Relaxed structures: Zr6MnSi2

The amount of Bi in Zr6MnSi2 was varied, by putting it in place of one Si atom in cells of 27 and 18 atoms. In each cell the atoms and the lattice relaxed.

Zr6MnSi2 (P-62m), relaxed in PBEsol:
{"group": "P-62m", "cell": {"a": 7.455, "c": 3.487}, "sites": [["Mn", "1a", 0, 0, 0], ["Si", "2d", "1/3", "2/3", 0.5], ["Zr", "3f", 0, 0.5884, 0], ["Zr", "3g", 0, 0.2508, 0.5]]}

Zr6MnSi2 (P-62m), relaxed in r2SCAN+rVV10:
{"group": "P-62m", "cell": {"a": 7.489, "c": 3.545}, "sites": [["Mn", "1a", 0, 0, 0], ["Si", "2d", "1/3", "2/3", 0.5], ["Zr", "3f", 0, 0.5886, 0], ["Zr", "3g", 0, 0.2496, 0.5]]}

Zr6MnSi2 (P-62m), relaxed in HSE06:
{"group": "P-62m", "cell": {"a": 7.548, "c": 3.486}, "sites": [["Mn", "1a", 0, 0, 0], ["Si", "2d", "1/3", "2/3", 0.5], ["Zr", "3f", 0, 0.5896, 0], ["Zr", "3g", 0, 0.2488, 0.5]]}

Bi substituting for Si in Zr6MnSi2 (P-62m), 16.7% Bi, relaxed in r2SCAN:
{"group": "R3", "cell": {"a": 13.058, "c": 10.874}, "sites": [["Bi", "3a", 0, 0, 0.5001], ["Mn", "9b", 0.0142, 0.3368, 0.0001], ["Si", "3a", 0, 0, 0.1657], ["Si", "3a", 0, 0, 0.8311], ["Si", "9b", 0.0003, 0.6667, 0.8337], ["Zr", "9b", 0.0745, 0.4933, 0.172], ["Zr", "9b", 0.0815, 0.2496, 0.8257], ["Zr", "9b", 0.0828, 0.2491, 0.1698], ["Zr", "9b", 0.1893, 0.7271, 0.341], ["Zr", "9b", 0.1909, 0.7296, 0.9951], ["Zr", "9b", 0.1923, 0.1371, 0.997]]}

Bi substituting for Si in Zr6MnSi2 (P-62m), 16.7% Bi, relaxed in PBEsol:
{"group": "R3", "cell": {"a": 13.037, "c": 10.517}, "sites": [["Bi", "3a", 0, 0, 0.4991], ["Mn", "9b", 0.0033, 0.3341, 0], ["Si", "3a", 0, 0, 0.1665], ["Si", "3a", 0, 0, 0.8337], ["Si", "9b", 0.0009, 0.6672, 0.1667], ["Zr", "9b", 0.076, 0.4953, 0.1686], ["Zr", "9b", 0.0826, 0.2489, 0.1677], ["Zr", "9b", 0.0835, 0.2491, 0.8309], ["Zr", "9b", 0.1903, 0.7283, 0.9937], ["Zr", "9b", 0.1906, 0.7279, 0.3398], ["Zr", "9b", 0.1949, 0.1378, 0.9996]]}

Bi substituting for Si in Zr6MnSi2 (P-62m), 16.7% Bi, relaxed in r2SCAN+rVV10:
{"group": "R3", "cell": {"a": 13.038, "c": 10.809}, "sites": [["Bi", "3a", 0, 0, 0.4998], ["Mn", "9b", 0.0118, 0.3357, 0.0001], ["Si", "3a", 0, 0, 0.1663], ["Si", "3a", 0, 0, 0.8315], ["Si", "9b", 0.0001, 0.6665, 0.8336], ["Zr", "9b", 0.0748, 0.4937, 0.1711], ["Zr", "9b", 0.0819, 0.2495, 0.8265], ["Zr", "9b", 0.0828, 0.2492, 0.1698], ["Zr", "9b", 0.1898, 0.7272, 0.3406], ["Zr", "9b", 0.1908, 0.7294, 0.995], ["Zr", "9b", 0.1927, 0.1371, 0.9976]]}

Bi substituting for Si in Zr6MnSi2 (P-62m), 16.7% Bi, relaxed in HSE06 (doubtful: the cells may differ in a second way, such as a distortion that only some of them made, so their differences needn't come from the stated change):
{"group": "R3", "cell": {"a": 12.96, "c": 11.094}, "sites": [["Bi", "3a", 0, 0, 0.502], ["Mn", "9b", 0.0372, 0.3381, 0.0026], ["Si", "3a", 0, 0, 0.1614], ["Si", "3a", 0, 0, 0.8269], ["Si", "9b", 0.0001, 0.6661, 0.168], ["Zr", "9b", 0.073, 0.4898, 0.1716], ["Zr", "9b", 0.0798, 0.2524, 0.815], ["Zr", "9b", 0.0817, 0.2467, 0.1793], ["Zr", "9b", 0.1874, 0.1371, 0.9904], ["Zr", "9b", 0.1878, 0.7246, 0.3438], ["Zr", "9b", 0.1898, 0.7318, 0.9992]]}

Bi substituting for Si in Zr6MnSi2 (P-62m), 25% Bi, relaxed in r2SCAN:
{"group": "P-6", "cell": {"a": 7.588, "c": 7.223}, "sites": [["Bi", "1f", "2/3", "1/3", 0.5], ["Mn", "2g", 0, 0, 0.244], ["Si", "1c", "1/3", "2/3", 0], ["Si", "1d", "1/3", "2/3", 0.5], ["Si", "1e", "2/3", "1/3", 0], ["Zr", "3j", 0.2517, 0.2492, 0], ["Zr", "3k", 0.0108, 0.7649, 0.5], ["Zr", "6l", 0.0133, 0.416, 0.2411]]}

Bi substituting for Si in Zr6MnSi2 (P-62m), 25% Bi, relaxed in PBEsol:
{"group": "P-6", "cell": {"a": 7.56, "c": 7.031}, "sites": [["Bi", "1f", "2/3", "1/3", 0.5], ["Mn", "2g", 0, 0, 0.2403], ["Si", "1c", "1/3", "2/3", 0], ["Si", "1d", "1/3", "2/3", 0.5], ["Si", "1e", "2/3", "1/3", 0], ["Zr", "3j", 0.2544, 0.2521, 0], ["Zr", "3k", 0.0099, 0.7636, 0.5], ["Zr", "6l", 0.0137, 0.4156, 0.2416]]}

Bi substituting for Si in Zr6MnSi2 (P-62m), 25% Bi, relaxed in r2SCAN+rVV10:
{"group": "P-6", "cell": {"a": 7.574, "c": 7.186}, "sites": [["Bi", "1f", "2/3", "1/3", 0.5], ["Mn", "2g", 0, 0, 0.2433], ["Si", "1c", "1/3", "2/3", 0], ["Si", "1d", "1/3", "2/3", 0.5], ["Si", "1e", "2/3", "1/3", 0], ["Zr", "3j", 0.2522, 0.2497, 0], ["Zr", "3k", 0.0106, 0.7646, 0.5], ["Zr", "6l", 0.0131, 0.4158, 0.2414]]}

Bi substituting for Si in Zr6MnSi2 (P-62m), 25% Bi, relaxed in HSE06:
{"group": "P-6", "cell": {"a": 7.559, "c": 7.235}, "sites": [["Bi", "1f", "2/3", "1/3", 0.5], ["Mn", "2g", 0, 0, 0.2617], ["Si", "1c", "1/3", "2/3", 0], ["Si", "1d", "1/3", "2/3", 0.5], ["Si", "1e", "2/3", "1/3", 0], ["Zr", "3j", 0.2455, 0.2427, 0], ["Zr", "3k", 0.0122, 0.7625, 0.5], ["Zr", "6l", 0.0122, 0.4162, 0.2373]]}
